Relaxed structures: amorphous SiO2/HfO2 with an oxide layer of 75% Y and 25% Ag

Each slab has the added oxide between SiO2 below and HfO2 above. Learned potentials melted, quenched and relaxed it. DFT then relaxed only its middle, for up to 12 steps.

A slab (Ag2Hf24O106Si24Y6), relaxed in r2SCAN:
162
Lattice="10.5 0 0 0 10.5 0 0 0 29" pbc="T T F"
O 2.121 7.28 5.14
O 0.8 4.905 5.156
O 3.674 9.359 5.446
O 4.831 1.484 5.55
O 0.813 2.128 5.502
O 10.127 7.461 5.511
O 3.021 3.514 5.617
Si 0.868 6.426 5.724
O 6.137 9.443 5.781
Si 1.425 3.586 5.905
O 0.05 10.174 5.914
Si 4.831 10.38 6.024
Si 3.241 7.932 6.112
Si 4.372 2.923 6.306
O 5.405 4.219 6.29
O 4.287 6.705 6.297
O 6.742 6.724 6.533
Si 9.913 8.779 6.465
Si 0.687 0.964 6.652
O 8.355 8.876 6.695
Si 6.857 8.357 6.777
Si 5.452 5.758 6.903
O 1.055 6.288 7.343
O 2.126 0.716 7.394
O 1.073 3.748 7.48
O 2.691 8.242 7.63
O 4.603 10.493 7.616
O 4.023 2.496 7.849
O 10.264 1.556 7.875
O 0.096 8.623 7.927
Si 3.498 0.993 8.246
Si 1.317 7.613 8.233
O 6.269 8.581 8.263
O 5.309 5.519 8.51
Si 0.381 2.865 8.634
O 8.523 6.766 8.987
O 9.783 4.102 9.143
Si 7.378 7.953 9.372
O 1.354 6.943 9.677
O 3.396 0.713 9.812
Si 8.882 5.301 9.768
O 7.388 4.657 9.936
O 1.024 2.381 10.021
Si 6.049 5.559 9.981
O 8.09 9.257 9.966
O 6.412 7.111 10.358
O 2.044 9.087 10.713
O 9.982 0.395 10.878
Si 2.072 7.51 10.98
Si 2.877 10.422 11.118
O 3.514 6.9 11.228
O 9.435 5.801 11.25
Si 8.911 9.757 11.268
Si 0.502 1.582 11.38
O 5.28 5.153 11.372
O 9.665 8.423 11.823
O 1.872 0.867 11.932
O 4.117 9.871 11.977
O 1.203 6.874 12.19
Si 10.043 6.926 12.242
Si 4.567 6.288 12.285
O 7.879 10.259 12.393
O 10.374 2.47 12.522
O 5.287 7.617 12.916
Si 4.303 8.896 13.269
O 3.883 5.544 13.61
O 9.99 6.724 13.842
O 2.949 8.348 13.92
O 5.154 9.929 14.236
Hf 7.469 10.315 14.3
Ag 8.132 6.03 14.49
Y 1.686 6.436 14.504
O 3.592 1.811 14.592
Y 10.131 2.476 14.662
O 6.233 5.331 14.914
O 9.159 0.379 15.077
Si 4.755 0.831 15.067
O 6.286 1.437 15.05
Si 4.667 5.393 15.084
O 7.716 8.617 15.144
O 1.479 4.297 15.153
O 8.562 3.635 15.313
O 4.428 3.994 15.899
Hf 2.62 2.942 16.028
O 1.089 1.667 16.092
Y 6.708 3.418 16.115
O 3.984 6.471 16.091
Y 9.575 8.738 16.128
Ag 2.857 8.913 16.221
O 0.922 7.429 16.259
O 4.367 0.321 16.528
O 2.574 4.673 17.94
O 9.137 7.462 17.908
O 6.2 2.1 18.036
O 2.898 2.178 17.982
O 6.256 4.743 18.022
O 9.448 10.031 18.04
Y 0.799 0.953 18.134
O 9.353 2.165 18.111
Hf 4.312 5.884 18.095
Y 0.786 6.112 18.121
O 9.414 4.903 18.283
O 2.592 10.059 18.278
O 6.219 10.098 18.321
Hf 4.382 0.722 18.49
Hf 7.852 0.939 18.63
O 5.87 7.197 18.581
Hf 7.766 6.128 18.663
O 3.097 7.241 18.77
Hf 6.067 3.421 19.712
Hf 2.583 3.477 19.658
Hf 9.626 3.482 19.688
O 0.696 7.607 19.668
Hf 9.552 8.729 19.674
O 0.884 2.373 19.752
Hf 2.364 8.796 19.783
Hf 6.214 8.765 19.77
O 4.4 2.213 19.966
O 4.368 4.835 20.007
O 7.788 2.301 20.092
O 0.89 4.815 20.147
O 7.888 7.551 20.111
O 4.349 9.779 20.141
O 7.735 4.832 20.221
O 0.718 10.065 20.189
O 7.888 10.091 20.211
O 9.575 3.65 21.84
O 2.576 3.653 21.836
O 6.073 3.655 21.838
O 2.575 8.901 21.852
O 6.074 8.903 21.852
O 9.574 8.899 21.85
O 2.576 0.927 22.039
O 6.078 0.928 22.041
O 9.576 0.922 22.044
O 2.575 6.179 22.037
O 6.081 6.179 22.041
O 9.578 6.177 22.037
Hf 0.826 5.065 22.322
Hf 4.327 5.067 22.322
Hf 7.828 5.065 22.325
Hf 0.827 10.313 22.335
Hf 4.326 10.315 22.335
Hf 7.825 10.313 22.337
Hf 2.577 2.404 23.421
Hf 6.077 2.403 23.422
Hf 9.577 2.399 23.424
Hf 2.577 7.646 23.431
Hf 6.078 7.648 23.433
Hf 9.578 7.645 23.431
O 0.829 3.694 23.793
O 4.323 3.695 23.793
O 7.822 3.692 23.794
O 0.827 8.941 23.807
O 4.325 8.941 23.807
O 7.822 8.939 23.808
O 0.827 1.255 23.854
O 4.327 1.256 23.852
O 7.827 1.254 23.857
O 0.826 6.499 23.853
O 4.326 6.5 23.851
O 7.832 6.499 23.855

A slab (Ag2Hf24O106Si24Y6), relaxed in r2SCAN:
162
Lattice="10.5 0 0 0 10.5 0 0 0 29" pbc="T T F"
O 8.537 1.519 5.163
O 7.627 9.33 5.199
O 7.318 6.586 5.265
O 8.149 4.062 5.438
O 9.685 7.836 5.395
O 0.241 3.421 5.506
O 1.026 5.926 5.669
Si 9.214 2.897 5.822
O 5.529 4.662 5.81
Si 8.112 7.9 5.829
Si 7.677 0.293 5.894
Si 7.079 5.138 5.999
O 2.837 4.144 6.057
Si 0.442 7.311 6.248
O 6.146 0.677 6.327
Si 1.261 4.443 6.307
O 1.574 8.473 6.514
Si 4.309 4.074 6.736
O 4.557 2.524 7.048
O 8.451 0.153 7.311
O 9.367 2.627 7.42
O 7.882 7.853 7.45
Si 5.653 1.527 7.646
O 7.405 5.312 7.591
O 10.353 6.924 7.698
O 3.285 7.091 7.811
O 0.984 4.418 7.927
Si 2.449 8.462 7.897
Si 8.473 1.536 8.18
O 7.002 2.208 8.25
O 4.376 4.827 8.17
O 3.362 9.729 8.245
Si 7.291 6.694 8.439
O 5.745 7.101 8.588
Si 4.351 6.326 8.746
O 5.143 0.792 8.96
Si 0.174 7.379 9.218
O 1.486 8.304 9.204
Si 3.845 0.05 9.549
O 9.163 1.162 9.595
Si 0.952 4.5 9.564
O 7.885 6.531 9.942
O 9.562 8.388 9.857
O 0.32 5.957 9.996
O 2.813 1.025 10.248
O 0.002 3.307 10.294
O 3.97 6.441 10.28
O 2.298 4.218 10.369
O 4.431 9.51 10.647
Si 8.291 7.939 10.722
Si 9.547 2.099 10.85
O 7.008 8.9 10.784
Ag 7.633 4.875 11.514
Y 2.139 2.477 11.576
O 8.223 2.565 11.576
Si 5.682 9.36 11.632
O 0.068 1.315 11.957
O 8.765 7.54 12.184
Y 3.537 6.678 12.294
O 6.093 0.108 12.586
O 5.105 8.323 12.782
O 4.58 5.058 13.133
O 1.647 7.055 13.229
Y 7.234 1.986 13.427
O 9.348 9.868 13.356
Si 10.26 0.738 13.552
O 2.789 2.533 13.622
O 7.133 4.206 13.595
Si 8.87 8.325 13.6
O 9.406 1.974 14.184
Si 5.639 4.521 14.189
O 7.395 8.305 14.271
O 1.035 0.381 14.417
O 9.713 7.255 14.482
Hf 5.614 9.496 14.478
O 4.118 0.409 14.615
O 5.234 2.895 14.566
Si 0.869 6.79 14.615
Si 3.813 2.021 14.729
O 6.946 0.488 15.024
O 0.861 5.199 14.971
O 5.848 5.498 15.46
O 4.123 8.465 15.648
O 1.367 7.841 15.744
Y 10.337 3.566 15.811
Y 7.639 6.682 15.905
Y 2.175 9.752 15.883
O 3.365 2.123 16.319
O 9.201 5.224 16.597
O 6.287 8.983 16.608
Hf 7.811 0.064 16.726
O 8.908 8.87 16.679
O 9.002 1.726 16.924
Si 4.758 8.688 17.154
Ag 4.412 5.285 17.297
O 3.905 10.019 17.675
O 6.28 0.756 17.937
Hf 4.362 1.632 18.008
O 7.25 6.068 17.977
O 0.971 10.079 17.983
O 5.328 3.345 18.149
O 0.386 3.446 18.114
O 4.879 7.449 18.174
O 0.431 6.974 18.311
Hf 9.889 8.758 18.419
Hf 9.274 5.627 18.536
O 8.624 10.387 18.844
Hf 9.377 2.058 18.861
O 8.392 3.887 19.046
O 2.769 1.771 19.278
O 2.729 5.16 19.401
O 8.544 7.469 19.396
Hf 6.448 7.049 19.534
Hf 1.617 3.528 19.712
Hf 6.529 3.46 19.731
Hf 6.832 0.184 19.828
Hf 1.763 6.864 19.81
O 2.82 8.56 19.827
Hf 1.886 10.27 19.76
O 5.383 1.681 20.197
O 0.345 1.75 20.223
O 7.89 1.872 20.194
O 0.229 5.212 20.241
O 5.908 8.905 20.183
O 5.754 5.283 20.253
O 0.327 8.925 20.279
O 1.485 0.024 21.896
O 6.731 0.033 21.873
O 1.486 3.517 21.895
O 6.733 3.522 21.874
O 1.484 7.022 21.898
O 6.731 7.026 21.877
O 4.202 0.025 22.076
O 9.458 0.022 22.08
O 4.204 3.525 22.078
O 9.458 3.519 22.082
O 4.202 7.026 22.075
O 9.459 7.023 22.085
Hf 0.076 1.771 22.377
Hf 5.321 1.776 22.357
Hf 0.073 5.271 22.38
Hf 5.32 5.276 22.358
Hf 0.074 8.774 22.379
Hf 5.319 8.777 22.356
Hf 2.74 0.023 23.478
Hf 7.981 0.024 23.462
Hf 2.74 3.522 23.477
Hf 7.981 3.52 23.463
Hf 2.74 7.023 23.477
Hf 7.981 7.024 23.464
O 6.689 1.78 23.834
O 6.688 5.277 23.831
O 6.689 8.783 23.827
O 1.445 1.775 23.854
O 3.889 1.772 23.894
O 9.131 1.77 23.896
O 1.443 5.273 23.854
O 3.888 5.275 23.892
O 9.127 5.27 23.895
O 1.444 8.775 23.854
O 3.889 8.773 23.893
O 9.129 8.774 23.897

A slab (Ag2Hf24O106Si24Y6), relaxed in r2SCAN:
162
Lattice="10.5 0 0 0 10.5 0 0 0 29" pbc="T T F"
O 0.289 7.352 5.283
O 8.168 8.371 5.282
O 7.539 0.433 5.441
O 5.524 9.154 5.413
O 8.546 5.795 5.491
O 2.95 8.216 5.488
O 7.878 3.098 5.817
Si 9.219 7.242 5.816
Si 7.068 9.426 5.883
O 3.415 0.221 6.144
Si 4.06 9.236 6.143
O 9.895 1.526 6.21
O 10.325 4.081 6.188
Si 1.636 7.568 6.209
Si 8.265 1.59 6.319
O 1.94 2.366 6.337
Si 8.732 4.411 6.31
Si 0.412 2.685 6.753
O 2.099 6.208 6.982
Si 2.875 1.327 7.187
O 9.375 7.399 7.433
O 1.203 8.597 7.399
O 7.112 9.356 7.515
O 4.313 8.902 7.694
O 4.19 2.051 7.833
O 7.849 1.303 7.897
O 8.316 4.594 7.853
O 9.588 9.929 8.147
Si 10.303 8.498 8.197
O 1.874 0.763 8.377
O 0.317 2.795 8.382
O 5.764 4.244 8.383
O 3.12 4.274 8.407
Si 2.657 5.803 8.457
Si 8.041 10.284 8.483
Si 4.426 3.384 8.736
O 3.954 6.67 8.913
Si 7.202 4.629 9.007
Si 4.045 8.301 9.167
Si 0.948 1.582 9.441
O 1.425 6.03 9.451
O 7.193 6.149 9.611
O 0.18 8.309 9.753
O 2.767 8.964 9.879
O 7.569 10.132 9.99
O 5.347 8.612 10.121
O 0.56 0.239 10.319
O 4.396 2.836 10.27
O 7.454 3.683 10.314
O 1.433 2.66 10.58
O 9.577 6.274 10.76
Si 0.695 6.479 10.823
Si 1.372 9.232 10.758
Si 6.628 9.184 10.884
Si 8.02 6.476 10.962
O 7.585 7.974 11.461
O 1.272 7.742 11.672
O 1.105 5.158 11.781
Si 4.414 2.892 11.87
Si 1.411 3.597 11.876
Si 7.203 3.935 11.924
O 7.556 5.516 12.184
O 1.969 10.017 12.154
O 6.337 10.056 12.2
O 5.614 3.852 12.31
O 2.999 3.483 12.481
O 4.522 1.453 12.627
O 8.028 2.931 12.806
O 0.601 2.976 13.136
Si 5.309 0.172 13.278
O 4.21 9.484 13.568
Si 2.578 9.654 13.597
Ag 7.617 7.893 13.776
Y 9.269 2.587 14.427
O 1.786 8.56 14.497
O 2.311 0.47 14.57
O 6.1 0.597 14.616
Y 2.23 2.581 14.581
O 9.148 0.379 14.767
O 7.467 5.954 15.29
O 0.146 5.049 15.585
Y 1.714 6.738 15.722
Y 0.489 10.218 15.73
O 7.107 8.746 15.769
O 0.558 2.064 15.912
Hf 7.59 0.128 15.994
O 3.721 3.189 15.981
Ag 4.356 1.029 16.122
O 7.865 2.471 16.163
O 10.293 7.82 16.165
Hf 9.098 6.088 16.255
Y 5.907 7.08 16.37
O 3.74 7.358 16.374
O 9.251 10.047 17.483
O 4.7 9.941 17.58
Y 0.306 3.265 17.739
O 8.818 4.547 17.685
O 2.018 4.73 17.743
O 5.461 4.791 17.728
O 1.622 9.763 17.757
O 7.003 0.821 17.862
Hf 7.048 3.084 17.875
Hf 3.707 3.505 17.931
O 1.612 7.303 17.901
O 8.642 7.093 18.059
Hf 3.485 8.409 18.12
Hf 10.335 8.362 18.259
O 5.523 7.543 18.441
O 2.444 2.065 18.481
O 5.227 2.331 18.75
O 10.498 1.575 19.042
Hf 5.404 0.353 19.214
Hf 8.706 0.578 19.281
O 8.126 2.479 19.343
Hf 1.647 0.508 19.38
Hf 1.776 5.898 19.437
Hf 8.938 5.638 19.467
Hf 5.209 5.895 19.476
O 3.421 7.083 19.675
O 0.112 4.473 19.813
O 3.587 4.566 19.841
O 0.004 6.987 19.764
O 3.523 9.939 19.841
O 7.035 4.958 19.874
O 10.445 9.705 19.882
O 7.054 9.925 19.948
O 1.788 5.763 21.547
O 5.295 5.761 21.549
O 8.797 5.76 21.549
O 1.796 0.515 21.552
O 5.292 0.512 21.551
O 8.795 0.51 21.551
O 1.793 3.237 21.742
O 5.295 3.235 21.742
O 8.795 3.232 21.738
O 1.795 8.489 21.743
O 5.294 8.485 21.741
O 8.795 8.484 21.74
Hf 0.043 4.354 22.031
Hf 3.544 4.353 22.03
Hf 7.046 4.352 22.031
Hf 0.045 9.605 22.034
Hf 3.545 9.606 22.035
Hf 7.045 9.602 22.033
Hf 1.794 1.769 23.135
Hf 5.294 1.767 23.134
Hf 8.794 1.768 23.133
Hf 1.793 7.017 23.131
Hf 5.294 7.018 23.13
Hf 8.795 7.017 23.132
O 0.045 0.477 23.506
O 3.545 0.478 23.507
O 7.044 0.476 23.503
O 0.044 5.726 23.505
O 3.54 5.727 23.498
O 7.046 5.726 23.501
O 0.042 2.919 23.56
O 3.544 2.919 23.56
O 7.046 2.918 23.561
O 0.043 8.168 23.561
O 3.545 8.167 23.56
O 7.043 8.167 23.56

A slab (Ag2Hf24O106Si24Y6), relaxed in r2SCAN:
162
Lattice="10.5 0 0 0 10.5 0 0 0 29" pbc="T T F"
O 8.62 4.161 5.237
O 5.714 4.137 5.429
O 0.747 5.16 5.395
O 2.702 7.331 5.522
O 5.277 7.773 5.708
O 7.341 6.293 5.846
O 3.892 2.138 5.857
Si 7.195 4.681 5.907
O 3.81 9.864 6.034
Si 10.064 4.243 6.056
O 3.202 4.806 6.145
Si 2.022 5.938 6.111
Si 4.367 3.67 6.279
Si 3.845 8.242 6.276
O 0.061 2.708 6.405
O 7.486 8.92 6.495
Si 6.628 7.547 6.562
O 9.301 0.423 6.675
Si 3.911 0.792 6.815
Si 8.727 9.537 7.326
O 7.202 4.192 7.445
O 9.757 8.275 7.408
Si 9.943 1.676 7.53
O 9.688 4.899 7.508
O 1.394 6.51 7.494
O 2.667 0.768 7.825
O 5.21 1.019 7.811
O 4.679 3.568 7.869
O 3.847 7.892 7.88
O 6.277 7.185 8.129
Si 0.535 7.675 8.214
Si 8.517 4.153 8.365
O 8.979 2.593 8.481
O 1.433 8.998 8.458
O 0.371 0.977 8.661
Si 5.148 2.332 8.797
O 8.257 10.079 8.776
Si 1.675 0.043 8.862
Si 4.896 7.31 8.987
O 6.529 2.602 9.599
O 0.058 7.002 9.632
Ag 8.17 7.354 9.645
O 8.171 4.953 9.659
O 4.415 5.952 9.743
O 4.037 2.225 9.98
O 4.659 8.449 10.143
O 2.599 10.469 10.198
Si 8.269 10.055 10.45
O 7.091 9.053 10.753
O 1.969 5.669 10.971
Si 3.443 9.307 11.014
O 8.004 1.024 11.054
Si 7.031 2.287 11.126
Si 0.467 6.291 11.062
Si 3.596 5.659 11.155
O 9.62 9.531 11.25
Si 8.336 4.967 11.288
O 9.972 5.044 11.407
O 2.287 8.313 11.455
Si 4.164 2.552 11.567
O 4.066 4.193 11.701
O 7.454 6.209 11.687
O 7.849 3.511 11.782
O 5.685 2.06 12.018
Y 6.067 7.91 12.223
O 4.112 6.62 12.348
O 0.079 7.297 12.29
O 4.376 9.754 12.268
O 3.174 1.876 12.6
Si 9.744 8.707 12.692
O 8.265 8.431 13.286
Ag 1.622 3.357 13.388
Y 2.121 7.815 13.546
O 0.25 9.24 13.853
O 6.223 6.645 14.019
O 2.161 5.501 14.074
Y 4.264 0.641 14.174
Y 4.489 5.356 14.287
O 4.964 3.396 14.836
O 3.544 9.013 14.85
O 0.21 2.401 15.076
Hf 7.375 7.783 15.13
O 6.431 9.563 15.074
O 2.714 1.367 15.431
O 7.798 3.153 15.477
O 1.506 7.566 15.815
O 10.1 5.299 15.937
O 5.672 1.162 16.136
Si 1.437 1.993 16.108
Hf 1.666 5.512 16.061
O 9.076 7.608 16.108
O 3.599 6.205 16.183
Y 0.185 9.199 16.24
Hf 9.494 3.488 16.284
Hf 6.104 3.082 16.4
O 6.143 7.251 16.572
Hf 3.463 8.185 16.645
Si 6.277 10.22 16.568
O 1.645 3.494 16.846
O 0.685 0.866 17.066
O 4.975 9.615 17.374
O 7.668 10.041 17.38
O 5.12 4.491 17.537
O 7.965 5.007 17.659
O 2.148 9.32 17.68
Hf 9.515 6.505 17.845
O 0.976 5.809 18.021
O 9.709 3.027 18.23
Hf 6.058 6.203 18.212
O 10.023 8.428 18.276
O 6.628 2.563 18.517
O 4.488 7.415 18.727
O 7.754 7.357 18.877
Hf 1.326 0.315 18.958
O 2.045 2.191 19.105
Hf 1.13 4.06 19.177
Hf 8.347 9.27 19.191
Y 4.485 3.325 19.332
Hf 8.066 3.731 19.293
Hf 4.672 9.252 19.395
O 9.941 0.035 19.774
O 2.909 4.757 19.763
O 9.812 5.039 19.794
O 6.447 10.035 19.807
O 3.111 10.377 19.849
O 6.407 4.927 19.852
O 1.184 3.76 21.45
O 4.682 3.765 21.447
O 8.191 3.76 21.449
O 1.187 9.009 21.457
O 4.686 9.013 21.455
O 8.195 9.008 21.458
O 4.684 1.039 21.647
O 4.687 6.291 21.642
O 8.187 6.288 21.647
O 1.183 1.037 21.653
O 8.187 1.035 21.651
O 1.185 6.287 21.65
Hf 2.936 5.177 21.931
Hf 6.436 5.178 21.93
Hf 9.936 5.175 21.935
Hf 2.933 10.425 21.94
Hf 6.434 10.426 21.939
Hf 9.936 10.423 21.944
Hf 1.183 2.514 23.038
Hf 4.683 2.515 23.032
Hf 8.185 2.512 23.036
Hf 1.187 7.76 23.042
Hf 4.688 7.761 23.037
Hf 8.189 7.759 23.041
O 2.933 3.81 23.406
O 6.433 3.808 23.401
O 9.934 3.808 23.411
O 2.935 9.057 23.414
O 6.438 9.057 23.411
O 9.939 9.055 23.42
O 2.934 1.369 23.462
O 6.432 1.368 23.46
O 9.933 1.367 23.466
O 2.94 6.614 23.459
O 6.436 6.615 23.458
O 9.935 6.613 23.463

A slab (Ag2Hf24O106Si24Y6), relaxed in r2SCAN:
162
Lattice="10.5 0 0 0 10.5 0 0 0 29" pbc="T T F"
O 6.755 5.609 5.292
O 3.919 6.022 5.282
O 9.316 6.219 5.299
O 10.026 8.776 5.298
O 8.464 3.611 5.466
O 1.366 6.71 5.465
O 8.96 0.891 5.681
Si 8.218 5.173 5.865
Si 10.4 7.28 5.866
O 2.693 2.35 5.979
O 5.055 3.831 6.033
Si 5.292 5.45 5.965
O 0.951 0.298 6.146
Si 9.948 10.167 6.149
Si 2.692 6.386 6.316
Si 8.991 2.382 6.385
O 4.995 1.237 6.673
Si 1.38 1.749 6.744
Si 4.161 2.634 6.651
O 0.071 2.704 6.658
O 3.12 7.67 7.21
O 5.401 6.365 7.332
O 5.299 9.043 7.285
O 2.547 5.173 7.41
O 8.339 5.241 7.484
O 10.437 7.407 7.497
O 9.418 9.768 7.647
O 8.08 2.36 7.739
Si 5.199 0.071 7.8
Si 4.609 7.704 7.868
O 3.86 3.095 8.173
O 1.715 1.569 8.308
O 6.625 0.3 8.507
Si 9.597 8.398 8.497
Si 3.162 4.442 8.737
O 3.906 0.121 8.778
O 8.208 7.57 8.766
Si 7.264 1.717 8.942
Si 8.342 5.941 8.925
O 6.148 2.828 9.278
Si 2.771 1.089 9.389
O 4.467 4.978 9.529
O 4.719 7.742 9.46
O 1.802 4.465 9.615
O 9.749 5.516 9.672
O 7.089 5.217 9.853
O 10.277 8.815 9.945
Si 5.789 4.19 10.064
O 8.149 1.432 10.222
O 3.206 2.324 10.349
O 2.063 0.06 10.387
O 10.284 3.008 10.422
Si 0.37 4.523 10.36
Si 4.869 7.75 11.1
Si 9.311 1.956 11.193
Si 10.447 9.504 11.432
O 10.119 0.586 11.514
O 5.213 3.487 11.536
O 4.036 9.094 11.548
O 6.372 7.867 11.673
Si 2.849 10.105 11.731
O 4.066 6.511 11.754
Si 3.738 2.492 11.867
O 0.713 5.046 11.855
O 1.463 9.326 12.28
O 3.58 0.926 12.403
O 8.648 2.724 12.445
O 9.613 8.697 12.559
O 3.059 3.426 12.938
O 9.012 5.794 13.025
Y 4.407 5.083 13.181
Si 0.093 5.433 13.285
Y 7.704 7.605 13.274
O 6.542 5.231 13.693
Hf 8.131 4.069 13.825
O 0.838 6.568 14.111
Hf 0.587 8.789 14.278
O 10.271 4.186 14.361
O 0.409 0.202 14.555
O 6.701 7.896 15.203
O 2.334 8.528 15.207
O 7.939 2.671 15.338
O 4.22 5.291 15.341
O 9.51 8.12 15.278
Y 0.355 2.126 15.478
O 8.124 5.093 15.968
Y 10.037 6.309 16.229
Y 6.075 6.211 16.298
O 2.069 3.194 16.449
Ag 7.769 9.126 16.588
Si 7.854 3.6 16.67
Hf 3.042 4.886 16.83
Hf 2.71 8.278 17.095
O 6.365 3.715 17.327
O 1.539 6.17 17.276
O 0.749 1.211 17.395
O 4.102 6.716 17.48
O 9.1 3.247 17.627
Ag 5.896 0.381 17.703
O 0.856 8.734 17.656
O 3.823 9.877 17.685
O 9.294 6.792 18.232
O 8.685 10.289 18.155
O 3.851 3.752 18.257
Hf 2.215 2.308 18.438
O 6.396 6.716 18.53
Hf 0.143 10.261 18.684
O 0.931 3.413 19.202
Hf 5.728 3.39 19.254
O 2.772 7.959 19.311
Y 0.768 6.979 19.409
O 1.84 0.539 19.544
O 6.917 1.676 19.484
Hf 4.609 6.927 19.478
Hf 9.363 3.38 19.637
O 7.537 4.452 19.645
O 4.309 1.589 19.737
Hf 8.047 6.591 19.725
Hf 3.615 10.17 19.7
Hf 7.889 10.445 19.981
O 9.694 1.363 20.121
O 7.598 8.523 20.076
O 4.93 5.09 20.22
O 9.96 5.273 20.241
O 5 8.747 20.24
O 10.365 8.776 20.195
O 3.539 3.336 21.838
O 8.789 3.341 21.836
O 3.541 6.841 21.84
O 8.792 6.833 21.838
O 3.535 10.335 21.837
O 8.786 10.34 21.835
O 0.814 3.336 22.033
O 6.064 3.337 22.032
O 0.819 6.835 22.031
O 6.066 6.834 22.033
O 0.81 10.335 22.031
O 6.06 10.336 22.034
Hf 4.946 1.587 22.321
Hf 10.196 1.586 22.318
Hf 4.95 5.085 22.322
Hf 10.198 5.087 22.322
Hf 4.947 8.584 22.322
Hf 10.199 8.584 22.318
Hf 2.282 3.333 23.421
Hf 7.533 3.336 23.421
Hf 2.285 6.834 23.423
Hf 7.535 6.835 23.422
Hf 2.281 10.334 23.42
Hf 7.531 10.336 23.419
O 1.132 1.583 23.847
O 3.573 1.585 23.79
O 6.383 1.587 23.848
O 8.823 1.588 23.787
O 3.576 5.083 23.791
O 8.827 5.085 23.793
O 1.134 8.584 23.847
O 3.576 8.586 23.795
O 6.385 8.584 23.848
O 8.825 8.588 23.786
O 1.135 5.086 23.851
O 6.386 5.085 23.85

A slab (Ag2Hf24O106Si24Y6), relaxed in r2SCAN:
162
Lattice="10.5 0 0 0 10.5 0 0 0 29" pbc="T T F"
O 10.09 9.16 5.241
O 9.346 1.275 5.325
O 10.116 6.56 5.311
O 9.196 4.045 5.457
O 2.081 8.043 5.55
Si 0.441 7.893 5.822
O 7.469 5.895 5.991
Si 9.2 10.285 6.017
Si 9.087 5.543 6.102
O 4.703 9.292 6.141
O 7.614 9.796 6.113
Si 9.341 2.633 6.246
O 5.853 1.203 6.307
O 4.55 5.86 6.298
Si 3.198 8.731 6.623
Si 6.062 10.117 6.652
O 5.995 3.833 6.768
Si 6.083 5.442 6.764
O 0.166 2.857 7.148
O 8.076 2.392 7.226
O 2.293 9.936 7.217
Si 6.465 2.39 7.25
O 10.027 10.475 7.422
Si 3.392 6.002 7.499
O 0.282 7.858 7.464
O 1.754 5.787 7.565
O 9.614 5.577 7.679
O 3.493 7.612 7.775
Si 1.002 10.329 8.117
O 6.267 6.156 8.207
Si 0.398 6.431 8.274
O 6.15 9.936 8.269
O 3.85 4.76 8.469
O 1.461 1.271 8.698
Si 0.568 2.601 8.69
O 6.029 2.026 8.768
O 1.585 3.696 9.331
O 0.878 9.371 9.379
Si 6.255 0.561 9.465
O 9.665 2.645 9.487
Si 7.178 5.97 9.509
Ag 8.56 9.061 9.555
Si 3.077 4.165 9.843
O 0.449 6.784 9.834
O 7.842 0.655 9.874
O 8.071 7.077 10.058
O 7.052 4.556 10.176
O 3.975 2.986 10.535
Si 0.895 8.236 10.486
Si 8.915 1.704 10.567
O 5.361 0.027 10.671
O 2.914 5.316 10.962
O 10.078 0.758 11.084
O 2.298 8.119 11.213
O 8.094 2.603 11.596
O 10.216 8.675 11.561
Si 7.354 4.049 11.771
Si 4.457 2.932 12.132
O 5.864 3.743 12.308
Si 10.422 10.245 12.312
Si 5.094 10.396 12.315
O 8.254 5.107 12.512
O 1.534 10.32 12.458
Si 2.772 5.23 12.642
O 4.695 1.427 12.67
Si 2.372 8.91 12.682
O 3.912 9.395 12.769
O 3.29 3.664 12.959
O 1.186 5.189 13.033
Y 9.818 6.633 12.953
O 6.433 9.789 12.957
O 3.665 6.257 13.44
O 9.49 0.09 13.496
O 1.434 8.057 13.653
O 8.354 8.03 13.838
Si 7.033 8.935 14.249
O 6.133 7.736 14.862
O 10.007 6.071 15.005
Ag 8.04 3.733 15.055
Y 0.975 4.284 15.171
O 9.938 2.792 15.418
Y 9.179 0.663 15.544
Y 4.462 6.498 15.548
O 7.251 9.975 15.478
Y 7.988 6.709 15.827
Y 1.048 7.661 15.806
O 2.917 4.832 15.939
O 6.526 5.036 15.895
O 3.096 8.261 16.058
O 10.233 9.356 16.065
O 0.823 5.748 17.425
O 4.852 3.022 17.598
O 1.304 3.184 17.597
O 5.112 8.173 17.594
O 8.278 8.167 17.569
O 4.859 0.179 17.667
O 1.393 0.254 17.728
O 8.456 0.307 17.708
O 8.272 3.049 17.692
O 8.397 5.55 17.711
O 4.779 5.581 17.75
Hf 3.172 4.162 17.877
Hf 6.517 4.215 17.912
O 1.31 8.292 17.901
Hf 3.195 9.314 17.858
Hf 6.627 9.501 17.908
Hf 10.007 4.141 18.085
Hf 10.127 9.447 18.13
Hf 4.817 1.55 19.178
Hf 1.39 1.579 19.196
Hf 1.294 6.75 19.219
Hf 4.949 6.918 19.246
Hf 8.29 1.639 19.259
Hf 8.316 6.865 19.273
O 3.185 7.901 19.337
O 3.101 2.666 19.366
O 6.534 2.71 19.444
O 10.091 2.688 19.465
O 10.019 7.926 19.521
O 6.661 8.051 19.512
O 6.632 0.177 19.605
O 2.886 5.359 19.561
O 6.595 5.439 19.618
O 3.126 0.143 19.663
O 10.096 0.208 19.715
O 10.095 5.373 19.702
O 1.327 1.298 21.339
O 4.839 1.293 21.344
O 8.339 1.297 21.341
O 1.322 6.546 21.337
O 4.838 6.543 21.338
O 8.326 6.548 21.339
O 1.327 4.022 21.53
O 4.83 4.017 21.528
O 8.328 4.021 21.532
O 1.333 9.272 21.526
O 4.835 9.27 21.531
O 8.334 9.271 21.537
Hf 3.079 5.136 21.817
Hf 6.579 5.14 21.822
Hf 10.077 5.14 21.82
Hf 3.084 10.388 21.823
Hf 6.586 10.388 21.826
Hf 10.083 10.392 21.823
Hf 1.328 2.555 22.922
Hf 4.831 2.555 22.923
Hf 8.331 2.555 22.923
Hf 1.33 7.806 22.916
Hf 4.833 7.802 22.92
Hf 8.332 7.803 22.924
O 3.081 1.264 23.29
O 6.587 1.264 23.294
O 10.084 1.264 23.297
O 3.08 3.704 23.348
O 10.078 3.707 23.35
O 3.08 6.513 23.282
O 6.581 6.513 23.296
O 10.077 6.514 23.292
O 3.081 8.953 23.348
O 10.086 8.956 23.35
O 6.577 3.706 23.352
O 6.581 8.954 23.353
